Relaxed structures from a DFT study of CH4 adsorbed on fluorinated α-Al2O3(0001), with 15.3 bridging F per nm²

They can include metastable forms and reference structures, such as a clean host or a free molecule. Learned potentials proposed many of the starting structures, and made any amorphous part.

A slab (Al42CF42H4O42), relaxed in r2SCAN+rVV10 with the first 28 atoms held:
131
Lattice="12.5758 0 0 -6.2879 10.891 0 0 0 23" pbc="T T F"
F 10.91 0.639 5
F 1.387 1.123 5.001
F 3.873 1.349 5.001
F 6.419 2.195 5.001
F 9.472 2.679 5
F -0.618 2.905 5
F 1.928 3.751 5
F 4.981 4.235 5
F 7.466 4.461 5
F -2.563 5.307 5
F 0.489 5.791 5
F 2.975 6.017 5
F 5.521 6.863 5
F -4.002 7.347 5
F -1.516 7.573 5
F 1.03 8.419 5.001
F 4.082 8.903 5
F 6.568 9.129 5
F -3.462 9.975 5
F -0.409 10.459 5
F 2.077 10.684 5
Al 5.391 1.038 5.824
Al 0.899 2.593 5.824
Al 8.984 4.149 5.824
Al 4.492 5.705 5.824
Al 0.001 7.261 5.824
Al -4.49 8.817 5.824
Al 3.594 10.373 5.824
Al 2.696 0.519 6.153
Al 10.78 2.075 6.152
Al 6.289 3.631 6.153
Al 1.797 5.186 6.152
Al -2.694 6.742 6.152
Al 5.391 8.298 6.152
Al 0.899 9.854 6.153
O 4.28 0.076 7.066
O 6.778 0.556 7.066
O 9.605 0.924 7.066
O -0.212 1.632 7.066
O 2.287 2.112 7.066
O 5.114 2.48 7.066
O 7.873 3.188 7.066
O 10.371 3.668 7.066
O 0.622 4.036 7.066
O 3.381 4.744 7.066
O 5.88 5.224 7.066
O 8.706 5.592 7.065
O -1.11 6.3 7.066
O 1.389 6.78 7.066
O 4.215 7.147 7.065
O 6.975 7.856 7.065
O -3.103 8.336 7.065
O -0.276 8.704 7.066
O 2.483 9.412 7.066
O 4.982 9.892 7.066
O -4.767 10.259 7.066
Al 0.001 0 7.881
Al 8.085 1.556 7.881
Al 3.594 3.112 7.881
Al -0.897 4.668 7.881
Al 7.187 6.224 7.881
Al 2.696 7.78 7.881
Al -1.796 9.335 7.881
Al 5.391 1.038 8.426
Al 0.899 2.593 8.426
Al 8.983 4.149 8.426
Al 4.492 5.705 8.425
Al 0.001 7.261 8.425
Al -4.491 8.817 8.426
Al 3.594 10.373 8.426
O 8.362 0.113 9.242
O 11.188 0.483 9.242
O 1.113 0.961 9.242
O 3.871 1.669 9.242
O 6.697 2.039 9.242
O 9.197 2.517 9.242
O -0.621 3.224 9.242
O 2.206 3.594 9.242
O 4.706 4.073 9.242
O 7.463 4.78 9.242
O -2.285 5.15 9.241
O 0.214 5.629 9.242
O 2.972 6.336 9.242
O 5.799 6.706 9.24
O 8.299 7.184 9.241
O -1.519 7.892 9.241
O 1.308 8.262 9.242
O 3.807 8.741 9.241
O 6.565 9.448 9.241
O -3.184 9.818 9.241
O -0.684 10.297 9.242
Al 2.696 0.519 10.162
Al 10.78 2.075 10.163
Al 6.289 3.631 10.163
Al 1.797 5.187 10.163
Al -2.694 6.742 10.162
Al 5.39 8.298 10.162
Al 0.899 9.854 10.163
Al 0 0 10.476
Al 8.085 1.556 10.476
Al 3.594 3.112 10.476
Al -0.897 4.668 10.476
Al 7.187 6.224 10.476
Al 2.696 7.78 10.476
Al -1.795 9.335 10.476
F 7.057 0.401 11.311
F 9.6 1.243 11.311
F -0.485 1.469 11.311
F 2.565 1.957 11.31
F 5.109 2.799 11.311
F 7.6 3.025 11.311
F -1.926 3.513 11.31
F 0.617 4.354 11.31
F 3.108 4.581 11.311
F 6.159 5.07 11.311
F 8.702 5.91 11.31
F -1.383 6.136 11.31
F 1.667 6.625 11.31
F 4.21 7.466 11.31
F 6.701 7.694 11.305
F -2.824 8.18 11.309
F -0.281 9.022 11.31
F 2.21 9.248 11.31
F 5.26 9.736 11.311
F -4.772 10.578 11.31
F -2.283 10.803 11.312
H -4.381 9.022 13.521
H -4.204 7.287 13.848
H 6.824 8.1 14.171
C -4.669 8.211 14.187
H -4.34 8.432 15.2

A slab (Al42CF42H4O42), relaxed in r2SCAN+rVV10 with the first 28 atoms held:
131
Lattice="12.5758 0 0 -6.2879 10.891 0 0 0 23" pbc="T T F"
F 10.91 0.639 5
F 1.387 1.123 5.001
F 3.873 1.349 5.001
F 6.419 2.195 5.001
F 9.472 2.679 5
F -0.618 2.905 5
F 1.928 3.751 5
F 4.981 4.235 5
F 7.466 4.461 5
F -2.563 5.307 5
F 0.489 5.791 5
F 2.975 6.017 5
F 5.521 6.863 5
F -4.002 7.347 5
F -1.516 7.573 5
F 1.03 8.419 5.001
F 4.082 8.903 5
F 6.568 9.129 5
F -3.462 9.975 5
F -0.409 10.459 5
F 2.077 10.684 5
Al 5.391 1.038 5.824
Al 0.899 2.593 5.824
Al 8.984 4.149 5.824
Al 4.492 5.705 5.824
Al 0.001 7.261 5.824
Al -4.49 8.817 5.824
Al 3.594 10.373 5.824
Al 2.696 0.519 6.153
Al 10.78 2.075 6.152
Al 6.289 3.631 6.153
Al 1.797 5.186 6.152
Al -2.694 6.742 6.152
Al 5.391 8.298 6.152
Al 0.899 9.854 6.152
O 4.28 0.076 7.066
O 6.778 0.556 7.066
O 9.605 0.924 7.066
O -0.212 1.632 7.066
O 2.287 2.112 7.066
O 5.113 2.48 7.066
O 7.873 3.188 7.066
O 10.371 3.668 7.066
O 0.622 4.036 7.065
O 3.382 4.744 7.066
O 5.88 5.224 7.066
O 8.707 5.592 7.065
O -1.11 6.3 7.066
O 1.389 6.78 7.066
O 4.215 7.147 7.066
O 6.975 7.856 7.065
O -3.103 8.336 7.066
O -0.276 8.703 7.066
O 2.483 9.412 7.066
O 4.982 9.891 7.066
O -4.768 10.259 7.066
Al 0.001 0 7.881
Al 8.085 1.556 7.881
Al 3.594 3.112 7.881
Al -0.897 4.668 7.881
Al 7.187 6.224 7.88
Al 2.696 7.779 7.881
Al -1.796 9.335 7.881
Al 5.39 1.037 8.426
Al 0.899 2.593 8.425
Al 8.984 4.149 8.426
Al 4.492 5.705 8.426
Al 0.001 7.261 8.426
Al -4.491 8.817 8.425
Al 3.594 10.372 8.426
O 8.362 0.113 9.242
O 11.188 0.482 9.242
O 1.113 0.961 9.242
O 3.87 1.669 9.242
O 6.697 2.038 9.241
O 9.197 2.517 9.241
O -0.621 3.224 9.241
O 2.206 3.594 9.242
O 4.706 4.073 9.242
O 7.463 4.78 9.241
O -2.285 5.15 9.241
O 0.214 5.629 9.242
O 2.972 6.336 9.242
O 5.799 6.706 9.242
O 8.299 7.185 9.241
O -1.519 7.892 9.242
O 1.308 8.262 9.242
O 3.808 8.74 9.242
O 6.565 9.448 9.242
O -3.184 9.818 9.242
O -0.684 10.296 9.242
Al 2.696 0.519 10.163
Al 10.78 2.075 10.162
Al 6.289 3.631 10.162
Al 1.798 5.186 10.163
Al -2.694 6.742 10.162
Al 5.391 8.298 10.163
Al 0.899 9.854 10.163
Al 0.001 0 10.476
Al 8.085 1.556 10.476
Al 3.594 3.112 10.476
Al -0.897 4.668 10.476
Al 7.187 6.224 10.476
Al 2.696 7.779 10.476
Al -1.796 9.335 10.476
F 7.056 0.401 11.311
F 9.6 1.244 11.312
F -0.485 1.469 11.31
F 2.565 1.957 11.31
F 5.109 2.799 11.31
F 7.599 3.025 11.309
F -1.926 3.512 11.308
F 0.617 4.354 11.31
F 3.108 4.58 11.311
F 6.16 5.069 11.312
F 8.702 5.911 11.308
F -1.384 6.135 11.312
F 1.667 6.625 11.31
F 4.21 7.466 11.311
F 6.701 7.692 11.31
F -2.824 8.18 11.31
F -0.281 9.022 11.311
F 2.21 9.248 11.311
F 5.26 9.736 11.31
F -4.772 10.578 11.31
F -2.282 10.804 11.311
H 9.401 3.198 13.821
H 8.029 4.324 13.792
H 9.689 4.95 13.805
C 9.035 4.161 14.171
H 9.022 4.173 15.259

A slab (Al42CF42H4O42), relaxed in r2SCAN+rVV10 with the first 28 atoms held:
131
Lattice="12.5758 0 0 -6.2879 10.891 0 0 0 23" pbc="T T F"
F 10.91 0.639 5
F 1.387 1.123 5.001
F 3.873 1.349 5.001
F 6.419 2.195 5.001
F 9.472 2.679 5
F -0.618 2.905 5
F 1.928 3.751 5
F 4.981 4.235 5
F 7.466 4.461 5
F -2.563 5.307 5
F 0.489 5.791 5
F 2.975 6.017 5
F 5.521 6.863 5
F -4.002 7.347 5
F -1.516 7.573 5
F 1.03 8.419 5.001
F 4.082 8.903 5
F 6.568 9.129 5
F -3.462 9.975 5
F -0.409 10.459 5
F 2.077 10.684 5
Al 5.391 1.038 5.824
Al 0.899 2.593 5.824
Al 8.984 4.149 5.824
Al 4.492 5.705 5.824
Al 0.001 7.261 5.824
Al -4.49 8.817 5.824
Al 3.594 10.373 5.824
Al 2.696 0.519 6.153
Al 10.78 2.075 6.152
Al 6.289 3.631 6.153
Al 1.797 5.186 6.152
Al -2.694 6.742 6.152
Al 5.391 8.298 6.152
Al 0.899 9.854 6.152
O 4.28 0.076 7.066
O 6.778 0.556 7.066
O 9.605 0.924 7.066
O -0.212 1.632 7.066
O 2.287 2.112 7.066
O 5.113 2.48 7.066
O 7.873 3.188 7.066
O 10.371 3.668 7.066
O 0.622 4.036 7.066
O 3.381 4.744 7.066
O 5.88 5.224 7.066
O 8.707 5.592 7.065
O -1.11 6.3 7.066
O 1.389 6.78 7.066
O 4.215 7.148 7.066
O 6.975 7.856 7.066
O -3.103 8.335 7.065
O -0.276 8.703 7.066
O 2.483 9.412 7.066
O 4.982 9.892 7.066
O -4.768 10.259 7.066
Al 0.001 0 7.881
Al 8.085 1.556 7.881
Al 3.594 3.112 7.881
Al -0.897 4.668 7.881
Al 7.187 6.224 7.88
Al 2.696 7.78 7.881
Al -1.796 9.335 7.881
Al 5.39 1.038 8.426
Al 0.899 2.594 8.425
Al 8.984 4.149 8.425
Al 4.492 5.705 8.425
Al 0.001 7.261 8.425
Al -4.491 8.817 8.425
Al 3.594 10.373 8.425
O 8.362 0.113 9.241
O 11.189 0.483 9.241
O 1.113 0.961 9.241
O 3.87 1.669 9.241
O 6.697 2.039 9.241
O 9.197 2.517 9.242
O -0.621 3.225 9.241
O 2.206 3.595 9.242
O 4.706 4.073 9.241
O 7.464 4.781 9.241
O -2.285 5.151 9.241
O 0.214 5.629 9.241
O 2.972 6.336 9.241
O 5.799 6.706 9.241
O 8.299 7.185 9.241
O -1.519 7.892 9.242
O 1.308 8.262 9.242
O 3.807 8.741 9.242
O 6.565 9.448 9.242
O -3.184 9.818 9.241
O -0.684 10.296 9.241
Al 2.696 0.519 10.162
Al 10.78 2.075 10.163
Al 6.289 3.631 10.162
Al 1.797 5.187 10.163
Al -2.694 6.743 10.163
Al 5.391 8.298 10.163
Al 0.899 9.854 10.162
Al 0.001 0 10.476
Al 8.086 1.556 10.476
Al 3.593 3.112 10.476
Al -0.897 4.668 10.476
Al 7.187 6.224 10.476
Al 2.696 7.78 10.476
Al -1.796 9.336 10.476
F 7.057 0.401 11.309
F 9.6 1.243 11.31
F -0.485 1.469 11.31
F 2.565 1.957 11.311
F 5.109 2.8 11.31
F 7.598 3.024 11.311
F -1.926 3.513 11.31
F 0.617 4.354 11.31
F 3.108 4.581 11.31
F 6.158 5.069 11.31
F 8.702 5.91 11.31
F -1.383 6.137 11.31
F 1.667 6.625 11.31
F 4.21 7.466 11.31
F 6.701 7.692 11.31
F -2.825 8.181 11.311
F -0.281 9.022 11.311
F 2.21 9.248 11.31
F 5.26 9.736 11.31
F -4.772 10.578 11.31
F -2.282 10.805 11.306
H 5.486 1.412 13.601
H -0.587 10.561 13.857
H 4.121 0.425 14.161
C 5.199 0.565 14.219
H 5.487 0.75 15.251
